Relaxed crystal structures

PdTa2O6 (Immm), relaxed in r2SCAN+rVV10:
{"group": "Immm", "cell": {"a": 7.606, "b": 7.473, "c": 7.693}, "sites": [["Pd", "2b", 0, 0.5, 0.5], ["Pd", "2d", 0.5, 0, 0.5], ["Ta", "8k", 0.25, 0.25, 0.25], ["O", "8n", 0.3139, 0.1982, 0], ["O", "8l", 0, 0.3001, 0.1786], ["O", "8m", 0.1942, 0, 0.2817]]}

CoTaO4 (P21/c), relaxed in r2SCAN+rVV10:
{"group": "P2_1/c", "cell": {"a": 5.816, "b": 4.628, "c": 5.412, "beta": 122.92}, "sites": [["Co", "2a", 0, 0, 0], ["Ta", "2b", 0.5, 0, 0], ["O", "4e", 0.8543, 0.3019, 0.7066], ["O", "4e", 0.3467, 0.3204, 0.7086]]}

AuTaO4 (C2/c), relaxed in r2SCAN+rVV10:
{"group": "C2/c", "cell": {"a": 11.047, "b": 6.528, "c": 4.852, "beta": 118.01}, "sites": [["Au", "4c", 0.25, 0.25, 0], ["Ta", "4e", 0, 0.1754, 0.25], ["O", "8f", 0.1068, 0.0873, 0.039], ["O", "8f", 0.1232, 0.3424, 0.5684]]}

RhTa5O14 (P-1), relaxed in r2SCAN+rVV10:
{"group": "P-1", "cell": {"a": 9.005, "b": 4.83, "c": 5.518, "alpha": 90.48, "beta": 90.58, "gamma": 105.23}, "sites": [["Rh", "1a", 0, 0, 0], ["Ta", "1g", 0, 0.5, 0.5], ["Ta", "2i", 0.3015, 0.1486, 0.6817], ["Ta", "2i", 0.302, 0.6494, 0.1725], ["O", "2i", 0.0782, 0.7069, 0.2007], ["O", "2i", 0.084, 0.8647, 0.69], ["O", "2i", 0.2092, 0.2914, 0.9964], ["O", "2i", 0.2057, 0.4205, 0.4994], ["O", "2i", 0.3449, 0.9812, 0.3997], ["O", "2i", 0.3508, 0.8665, 0.8988], ["O", "2i", 0.5002, 0.4041, 0.7492]]}

RhTa5O14 (P2/c), relaxed in r2SCAN+rVV10:
{"group": "P2/n", "cell": {"a": 4.737, "b": 5.615, "c": 17.507, "beta": 89.62}, "sites": [["Rh", "2e", 0.25, -0.0003, 0.25], ["Ta", "2f", 0.75, 0.5186, 0.25], ["Ta", "4g", 0.2532, 0.6966, 0.4055], ["Ta", "4g", 0.7554, 0.1876, 0.3977], ["O", "4g", 0.9592, 0.2363, 0.2974], ["O", "4g", 0.024, 0.729, 0.2953], ["O", "4g", 0.4566, 0.9881, 0.352], ["O", "4g", 0.5388, 0.4917, 0.3487], ["O", "4g", 0.0354, 0.435, 0.4269], ["O", "4g", 0.9606, 0.928, 0.4282], ["O", "4g", 0.4158, 0.7462, 0.502]]}

RhTa9O24 (P1), relaxed in r2SCAN+rVV10:
{"group": "P1", "cell": {"a": 9.073, "b": 4.8, "c": 9.764, "alpha": 89.84, "beta": 103.64, "gamma": 105.29}, "sites": [["Rh", "1a", 0, 0.0004, -0.0021], ["Ta", "1a", 0.3519, 0.1756, 0.1777], ["Ta", "1a", 0.6482, 0.82, 0.8254], ["Ta", "1a", 0.0824, 0.5428, 0.2869], ["Ta", "1a", 0.4427, 0.7226, 0.4733], ["Ta", "1a", 0.7271, 0.3683, 0.1095], ["Ta", "1a", 0.8176, 0.9195, 0.409], ["Ta", "1a", 0.1834, 0.0924, 0.5949], ["Ta", "1a", 0.902, 0.4517, 0.7058], ["Ta", "1a", 0.2664, 0.6318, 0.8888], ["O", "1a", 0.9575, 0.3082, 0.118], ["O", "1a", 0.1353, 0.8917, 0.1779], ["O", "1a", 0.2882, 0.4693, 0.2829], ["O", "1a", 0.4449, 0.0357, 0.345], ["O", "1a", 0.626, 0.6581, 0.4332], ["O", "1a", 0.8083, 0.2124, 0.5345], ["O", "1a", 0.9675, 0.7939, 0.5809], ["O", "1a", 0.1205, 0.3662, 0.7077], ["O", "1a", 0.2805, 0.9398, 0.7538], ["O", "1a", 0.4593, 0.5748, 0.8563], ["O", "1a", 0.6366, 0.1315, 0.9463], ["O", "1a", 0.7914, 0.7134, 0.0056], ["O", "1a", 0.0486, 0.699, 0.8766], ["O", "1a", 0.8643, 0.1176, 0.8211], ["O", "1a", 0.7245, 0.5554, 0.7285], ["O", "1a", 0.544, 0.9325, 0.6466], ["O", "1a", 0.3579, 0.3708, 0.5572], ["O", "1a", 0.2154, 0.7896, 0.4631], ["O", "1a", 0.0387, 0.2034, 0.4094], ["O", "1a", 0.8831, 0.6294, 0.2937], ["O", "1a", 0.7283, 0.0608, 0.2406], ["O", "1a", 0.5417, 0.4298, 0.1463], ["O", "1a", 0.3628, 0.8771, 0.0505], ["O", "1a", 0.2083, 0.2917, 0.9978]]}

CoTa9O24 (P1), relaxed in r2SCAN+rVV10:
{"group": "P1", "cell": {"a": 9.028, "b": 4.763, "c": 9.725, "alpha": 89.72, "beta": 103.87, "gamma": 105.38}, "sites": [["Co", "1a", 0.0008, 0.0003, 0.9983], ["Ta", "1a", 0.3497, 0.1751, 0.175], ["Ta", "1a", 0.65, 0.8198, 0.8276], ["Ta", "1a", 0.0816, 0.5405, 0.2812], ["Ta", "1a", 0.4434, 0.7253, 0.4742], ["Ta", "1a", 0.7274, 0.3737, 0.1086], ["Ta", "1a", 0.8177, 0.9206, 0.4094], ["Ta", "1a", 0.1834, 0.0888, 0.5943], ["Ta", "1a", 0.9032, 0.4491, 0.7107], ["Ta", "1a", 0.2644, 0.6282, 0.8898], ["O", "1a", 0.9587, 0.295, 0.1149], ["O", "1a", 0.128, 0.8907, 0.1691], ["O", "1a", 0.2888, 0.4719, 0.282], ["O", "1a", 0.4433, 0.039, 0.3444], ["O", "1a", 0.6252, 0.6551, 0.4323], ["O", "1a", 0.8082, 0.2101, 0.5376], ["O", "1a", 0.9672, 0.7914, 0.582], ["O", "1a", 0.1209, 0.367, 0.7083], ["O", "1a", 0.2823, 0.9389, 0.7553], ["O", "1a", 0.4609, 0.5738, 0.8597], ["O", "1a", 0.6362, 0.1376, 0.9442], ["O", "1a", 0.8026, 0.7247, 0.0072], ["O", "1a", 0.0487, 0.7109, 0.8807], ["O", "1a", 0.873, 0.1162, 0.8307], ["O", "1a", 0.7229, 0.5499, 0.7294], ["O", "1a", 0.5479, 0.9375, 0.648], ["O", "1a", 0.3592, 0.372, 0.5585], ["O", "1a", 0.2147, 0.79, 0.4614], ["O", "1a", 0.0385, 0.204, 0.4092], ["O", "1a", 0.8832, 0.6287, 0.293], ["O", "1a", 0.7267, 0.0633, 0.2397], ["O", "1a", 0.5398, 0.4337, 0.1429], ["O", "1a", 0.365, 0.8716, 0.0531], ["O", "1a", 0.1979, 0.2801, 0.996]]}

RhTa13O34 (P-1), relaxed in r2SCAN+rVV10:
{"group": "P-1", "cell": {"a": 9.084, "b": 4.796, "c": 14.274, "alpha": 89.87, "beta": 109.27, "gamma": 105.45}, "sites": [["Rh", "1a", 0, 0, 0], ["Ta", "1g", 0, 0.5, 0.5], ["Ta", "2i", 0.3745, 0.1904, 0.1229], ["Ta", "2i", 0.1348, 0.5674, 0.2069], ["Ta", "2i", 0.7475, 0.3745, 0.0782], ["Ta", "2i", 0.8649, 0.9296, 0.2842], ["Ta", "2i", 0.2527, 0.1206, 0.4166], ["Ta", "2i", 0.3801, 0.69, 0.6274], ["O", "2i", 0.9656, 0.3089, 0.0864], ["O", "2i", 0.1564, 0.8919, 0.1247], ["O", "2i", 0.3086, 0.4604, 0.1916], ["O", "2i", 0.4985, 0.0892, 0.25], ["O", "2i", 0.6961, 0.6558, 0.3127], ["O", "2i", 0.8507, 0.2444, 0.3788], ["O", "2i", 0.032, 0.8356, 0.4168], ["O", "2i", 0.2004, 0.4215, 0.494], ["O", "2i", 0.3633, -0.0077, 0.5366], ["O", "2i", 0.5582, 0.6206, 0.6005], ["O", "2i", 0.7533, 0.182, 0.6719], ["O", "2i", 0.918, 0.7694, 0.7057], ["O", "2i", 0.0848, 0.3491, 0.7934], ["O", "2i", 0.2525, 0.9269, 0.8271], ["O", "2i", 0.4403, 0.5646, 0.8977], ["O", "2i", 0.63, 0.1286, 0.9622], ["O", "2i", 0.7907, 0.7153, 0.0036]]}

RhTa13O34 (P-1), relaxed in r2SCAN+rVV10:
{"group": "P-1", "cell": {"a": 21.353, "b": 4.838, "c": 5.513, "alpha": 89.8, "beta": 83.41, "gamma": 96.35}, "sites": [["Rh", "1a", 0, 0, 0], ["Ta", "1g", 0, 0.5, 0.5], ["Ta", "2i", 0.1242, 0.0601, 0.2698], ["Ta", "2i", 0.1244, 0.5612, 0.7783], ["Ta", "2i", 0.2881, 0.6406, 0.5652], ["Ta", "2i", 0.2881, 0.1499, 0.0645], ["Ta", "2i", 0.4179, 0.7152, 0.8532], ["Ta", "2i", 0.4179, 0.2063, 0.3541], ["O", "2i", 0.9677, 0.3159, 0.2129], ["O", "2i", 0.0345, 0.8399, 0.2964], ["O", "2i", 0.0847, 0.361, 0.4669], ["O", "2i", 0.142, 0.8809, 0.5445], ["O", "2i", 0.206, 0.4515, 0.6675], ["O", "2i", 0.27, 0.9441, 0.7963], ["O", "2i", 0.3267, 0.4873, 0.8744], ["O", "2i", 0.3794, 0.0132, 0.044], ["O", "2i", 0.4361, 0.5263, 0.1219], ["O", "2i", 0.5, 0.0973, 0.2505], ["O", "2i", 0.5641, 0.5889, 0.3776], ["O", "2i", 0.6207, 0.1318, 0.4561], ["O", "2i", 0.6733, 0.6576, 0.6256], ["O", "2i", 0.73, 0.1707, 0.7035], ["O", "2i", 0.794, 0.7422, 0.8312], ["O", "2i", 0.8553, 0.2357, 0.9558], ["O", "2i", 0.9137, 0.7694, 0.0306]]}

RhTa13O34 (P1), relaxed in r2SCAN+rVV10:
{"group": "P1", "cell": {"a": 11.628, "b": 4.815, "c": 10.555, "alpha": 103.18, "beta": 88.5, "gamma": 101.86}, "sites": [["Rh", "1a", -0.0013, -0.0045, -0.0005], ["Ta", "1a", 0.2499, 0.0605, 0.8766], ["Ta", "1a", 0.7531, 0.9318, 0.1215], ["Ta", "1a", 0.2022, 0.671, 0.1453], ["Ta", "1a", 0.4602, 0.7425, 0.0216], ["Ta", "1a", 0.9493, 0.6129, 0.2712], ["Ta", "1a", 0.1599, 0.2926, 0.4195], ["Ta", "1a", 0.4246, 0.3619, 0.2893], ["Ta", "1a", 0.3682, 0.9705, 0.5624], ["Ta", "1a", 0.6338, 0.0312, 0.4361], ["Ta", "1a", 0.5742, 0.6418, 0.7082], ["Ta", "1a", 0.8395, 0.7117, 0.5881], ["Ta", "1a", 0.7826, 0.3198, 0.8598], ["Ta", "1a", 0.0443, 0.3879, 0.7371], ["O", "1a", 0.0508, 0.4103, 0.1145], ["O", "1a", 0.1606, 0.9171, 0.0311], ["O", "1a", 0.2848, 0.4644, 0.9966], ["O", "1a", 0.3868, 0.972, 0.9302], ["O", "1a", 0.5119, 0.5321, 0.8643], ["O", "1a", 0.6464, 0.0299, 0.8058], ["O", "1a", 0.742, 0.5527, 0.734], ["O", "1a", 0.8768, 0.1041, 0.7083], ["O", "1a", 0.9729, 0.6067, 0.6332], ["O", "1a", 0.1014, 0.1849, 0.5737], ["O", "1a", 0.2337, 0.6805, 0.5116], ["O", "1a", 0.3277, 0.197, 0.4371], ["O", "1a", 0.4624, 0.7502, 0.4099], ["O", "1a", 0.5571, 0.2478, 0.3371], ["O", "1a", 0.6927, 0.83, 0.2794], ["O", "1a", 0.817, 0.329, 0.2195], ["O", "1a", 0.9173, 0.8508, 0.153], ["O", "1a", 0.9483, 0.583, 0.8813], ["O", "1a", 0.8382, 0.0849, 0.9692], ["O", "1a", 0.7254, 0.5512, 0.0053], ["O", "1a", 0.604, -0.0019, 0.0734], ["O", "1a", 0.4756, 0.4965, 0.1393], ["O", "1a", 0.3604, 0.9483, 0.1764], ["O", "1a", 0.2557, 0.4393, 0.2621], ["O", "1a", 0.1243, 0.893, 0.2925], ["O", "1a", 0.027, 0.3892, 0.363], ["O", "1a", 0.8958, 0.8178, 0.4288], ["O", "1a", 0.7655, 0.3199, 0.4864], ["O", "1a", 0.6683, 0.7926, 0.5561], ["O", "1a", 0.5351, 0.2426, 0.5872], ["O", "1a", 0.4394, 0.7425, 0.6578], ["O", "1a", 0.3085, 0.1687, 0.719], ["O", "1a", 0.181, 0.6713, 0.7807], ["O", "1a", 0.0846, 0.1499, 0.8515]]}
